Relaxed surfaces of Mo4Si5Fe3 (Amm2)

Miller indices refer to the conventional cell with roughly a = 7.7 Å, b = 4.8 Å, c = 7.9 Å. A slab's termination, or an adsorbate's site, needn't be the most stable one. Unless it was free, the lattice is the bulk crystal's, which may come from another functional.

A (100) slab (12 Fe, 16 Mo and 20 Si atoms), relaxed in r2SCAN with the first 16 atoms held:
48
Lattice="4.7623 0 0 0 7.9631 0 0 0 28.7415" pbc="T T F"
Mo 0 2.643 12.671
Mo 2.381 6.625 12.671
Si 0 0.039 13.099
Si 2.381 4.021 13.099
Mo 2.381 1.248 13.654
Mo 0 5.229 13.654
Fe 0 1.152 15.088
Si 1.156 3.16 15.088
Si 3.606 3.16 15.088
Fe 2.381 5.134 15.088
Si 1.225 7.142 15.088
Si 3.537 7.142 15.088
Mo 2.381 1.248 16.521
Mo 0 5.229 16.521
Si 0 0.039 17.076
Si 2.381 4.021 17.076
Fe 0 1.221 7.311
Si 1.171 3.213 7.29
Si 3.591 3.213 7.29
Fe 2.381 5.202 7.311
Si 1.21 7.194 7.29
Si 3.552 7.194 7.29
Mo 2.381 1.294 8.734
Mo 0 5.276 8.734
Si 0 0.033 9.278
Si 2.381 4.015 9.278
Mo 0 2.629 9.718
Mo 2.381 6.611 9.718
Fe 1.2 0.578 11.188
Fe 3.562 0.578 11.188
Si 2.381 2.499 11.185
Fe 1.181 4.559 11.188
Fe 3.582 4.559 11.188
Si 0 6.481 11.185
Mo 0 2.634 17.507
Mo 2.381 6.615 17.507
Fe 1.19 0.534 19.014
Fe 3.573 0.534 19.014
Si 2.381 2.487 18.962
Fe 1.191 4.516 19.014
Fe 3.571 4.516 19.014
Si 0 6.469 18.962
Mo 0 2.544 20.44
Mo 2.381 6.526 20.44
Si 2.381 3.905 21.132
Si 0 7.886 21.132
Mo 2.381 1.209 21.176
Mo 0 5.191 21.176

A (011) slab (18 Fe, 24 Mo and 30 Si atoms), relaxed in r2SCAN with the first 24 atoms held:
72
Lattice="7.7975 0 0 0 9.2785 0 0 0 26.086" pbc="T T F"
Si 0 1.28 11.407
Fe 0 3.537 11.377
Si 0 5.919 11.407
Fe 0 8.176 11.377
Mo 2.465 2.346 12.045
Mo 5.332 2.346 12.045
Mo 2.465 6.986 12.045
Mo 5.332 6.986 12.045
Si 3.899 0.076 12.115
Si 3.899 4.715 12.115
Fe 0 2.321 13.41
Mo 1.482 4.566 13.372
Mo 6.315 4.566 13.372
Fe 0 6.96 13.41
Mo 1.482 9.205 13.372
Mo 6.315 9.205 13.372
Fe 3.899 1.206 14.137
Si 3.899 3.528 14.099
Fe 3.899 5.845 14.137
Si 3.899 8.168 14.099
Si 1.911 2.161 14.709
Si 5.887 2.161 14.709
Si 1.911 6.8 14.709
Si 5.887 6.8 14.709
Fe 0 1.324 7.363
Si 0 3.615 7.376
Fe 0 5.964 7.363
Si 0 8.254 7.376
Si 3.899 2.531 7.812
Si 3.899 7.17 7.812
Mo 2.456 0.131 8.113
Mo 5.342 0.131 8.113
Mo 2.456 4.77 8.113
Mo 5.342 4.77 8.113
Mo 1.539 2.37 9.264
Mo 6.258 2.37 9.264
Mo 1.539 7.009 9.264
Mo 6.258 7.009 9.264
Fe 0 0.129 9.36
Fe 0 4.768 9.36
Si 3.899 1.359 9.934
Si 3.899 5.998 9.934
Fe 3.899 3.634 10.059
Fe 3.899 8.273 10.059
Si 1.925 4.621 10.652
Si 5.872 4.621 10.652
Si 1.925 9.26 10.652
Si 5.872 9.26 10.652
Fe 0 1.066 15.463
Si 0 3.449 15.537
Fe 0 5.705 15.463
Si 0 8.088 15.537
Mo 2.475 4.548 16.106
Mo 5.322 4.548 16.106
Mo 2.475 9.187 16.106
Mo 5.322 9.187 16.106
Si 3.899 2.23 16.263
Si 3.899 6.87 16.263
Mo 1.524 2.139 17.394
Mo 6.274 2.139 17.394
Mo 1.524 6.778 17.394
Mo 6.274 6.778 17.394
Fe 0 4.58 17.572
Fe 0 9.22 17.572
Si 3.899 1.044 18.332
Fe 3.899 3.358 18.31
Si 3.899 5.683 18.332
Fe 3.899 7.997 18.31
Si 1.906 4.413 18.718
Si 5.891 4.413 18.718
Si 1.906 9.053 18.718
Si 5.891 9.053 18.718

A (001) slab (12 Fe, 16 Mo and 20 Si atoms, net moment 1.5 μB), relaxed in r2SCAN with the first 20 atoms held:
48
Lattice="4.7623 0 0 0 7.7975 0 0 0 29.6458" pbc="T T F"
Mo 2.381 1.482 11.789
Mo 2.381 6.315 11.789
Si 0 0 11.942
Mo 0 2.465 13.184
Mo 0 5.332 13.184
Fe 2.381 3.899 13.28
Fe 1.184 0 13.863
Fe 3.578 0 13.863
Si 2.381 1.911 14.393
Si 2.381 5.887 14.393
Si 1.156 3.899 15.253
Si 3.606 3.899 15.253
Mo 0 1.482 15.77
Mo 0 6.315 15.77
Si 2.381 0 15.923
Mo 2.381 2.465 17.166
Mo 2.381 5.332 17.166
Fe 0 3.899 17.261
Fe 1.197 0 17.845
Fe 3.565 0 17.845
Si 1.173 3.899 7.312
Si 3.589 3.899 7.312
Si 2.381 0 7.728
Mo 0 1.544 7.934
Mo 0 6.254 7.934
Mo 2.381 2.425 9.183
Mo 2.381 5.373 9.183
Fe 0 3.899 9.37
Fe 1.217 0 9.827
Fe 3.545 0 9.827
Si 0 1.899 10.434
Si 0 5.899 10.434
Si 1.231 3.899 11.268
Si 3.531 3.899 11.268
Si 0 1.909 18.406
Si 0 5.889 18.406
Si 1.223 3.899 19.23
Si 3.539 3.899 19.23
Mo 2.381 1.442 19.761
Mo 2.381 6.355 19.761
Si 0 0 19.962
Mo 0 2.403 21.05
Mo 0 5.394 21.05
Fe 2.381 3.899 21.248
Fe 1.193 0 21.978
Fe 3.569 0 21.978
Si 2.381 1.974 22.342
Si 2.381 5.823 22.342

A (311) slab (30 Fe, 40 Mo and 50 Si atoms), relaxed in r2SCAN with the first 48 atoms held:
120
Lattice="9.2785 0 0 1.9456 14.5308 0 0 0 25.0255" pbc="T T F"
Fe 2.321 2.336 10.754
Fe 6.96 2.336 10.754
Si 1.912 13.489 10.87
Si 6.551 13.489 10.87
Si 4.466 10.233 11.156
Si 9.105 10.233 11.156
Mo 2.121 6.548 11.677
Mo 6.761 6.548 11.677
Fe 1.092 4.069 11.857
Si 3.475 4.095 11.873
Fe 5.732 4.069 11.857
Si 8.114 4.095 11.873
Mo 4.566 1.509 11.985
Mo 9.205 1.509 11.985
Si 4.356 7.906 12.032
Si 8.995 7.906 12.032
Mo 4.292 14.392 12.102
Mo 8.931 14.392 12.102
Si 3.279 11.907 12.221
Fe 5.596 11.94 12.241
Si 7.918 11.907 12.221
Fe 10.235 11.94 12.241
Mo 2.097 9.405 12.328
Mo 6.736 9.405 12.328
Fe 4.516 5.784 12.947
Fe 9.155 5.784 12.947
Si 2.161 2.407 13.063
Si 6.8 2.407 13.063
Si 2.022 13.682 13.349
Si 6.661 13.682 13.349
Mo 4.316 9.997 13.87
Mo 8.956 9.997 13.87
Fe 3.287 7.518 14.05
Fe 7.926 7.518 14.05
Si 1.03 7.544 14.066
Si 5.67 7.544 14.066
Mo 2.121 4.957 14.178
Mo 6.761 4.957 14.178
Si 1.912 11.355 14.226
Si 6.551 11.355 14.226
Mo 4.541 3.31 14.295
Mo 9.181 3.31 14.295
Si 3.528 0.825 14.414
Si 8.168 0.825 14.414
Fe 1.206 0.858 14.434
Fe 5.845 0.858 14.434
Mo 4.292 12.853 14.521
Mo 8.931 12.853 14.521
Fe 3.276 11.733 7.399
Si 5.602 11.718 7.384
Fe 7.915 11.733 7.399
Si 10.241 11.718 7.384
Si 4.645 1.218 7.546
Si 9.284 1.218 7.546
Si 3.574 4.804 7.639
Si 8.214 4.804 7.639
Mo 4.3 14.223 7.628
Mo 8.939 14.223 7.628
Fe 1.193 5.022 7.777
Fe 5.832 5.022 7.777
Mo 1.999 9.184 7.849
Mo 6.639 9.184 7.849
Mo 4.637 7.506 7.899
Mo 9.276 7.506 7.899
Mo 2.315 2.498 8.125
Mo 6.955 2.498 8.125
Fe 2.026 13.473 8.486
Fe 6.665 13.473 8.486
Si 4.325 10.021 8.551
Si 8.964 10.021 8.551
Si 2.345 6.779 8.71
Si 6.984 6.779 8.71
Mo 4.596 3.135 9.484
Mo 9.235 3.135 9.484
Fe 3.516 0.636 9.666
Fe 8.156 0.636 9.666
Si 1.207 0.697 9.708
Si 5.846 0.697 9.708
Si 2.204 4.521 9.817
Si 6.843 4.521 9.817
Mo 4.317 12.585 9.78
Mo 8.956 12.585 9.78
Mo 2.09 10.938 9.914
Mo 6.729 10.938 9.914
Mo 4.542 5.939 10.115
Mo 9.182 5.939 10.115
Si 5.733 8.387 10.059
Si 10.372 8.387 10.059
Fe 3.392 8.466 10.068
Fe 8.032 8.466 10.068
Fe 2.087 9.226 15.084
Fe 6.726 9.226 15.084
Si 4.358 5.845 15.271
Si 8.997 5.845 15.271
Si 2.186 2.595 15.63
Si 6.825 2.595 15.63
Mo 1.879 13.444 15.921
Mo 6.518 13.444 15.921
Mo 4.357 8.484 16.297
Mo 8.996 8.484 16.297
Fe 5.532 10.894 16.348
Fe 10.171 10.894 16.348
Si 3.236 10.989 16.325
Si 7.875 10.989 16.325
Mo 2.013 6.678 16.403
Mo 6.652 6.678 16.403
Mo 4.474 1.785 16.5
Mo 9.113 1.785 16.5
Si 2.146 0.305 16.558
Si 6.785 0.305 16.558
Fe 3.26 4.316 16.693
Fe 7.899 4.316 16.693
Si 0.926 4.245 16.809
Si 5.565 4.245 16.809
Si 2.046 9.063 17.41
Si 6.685 9.063 17.41
Fe 4.471 12.718 17.376
Fe 9.11 12.718 17.376
Si 4.309 6.261 17.666
Si 8.948 6.261 17.666
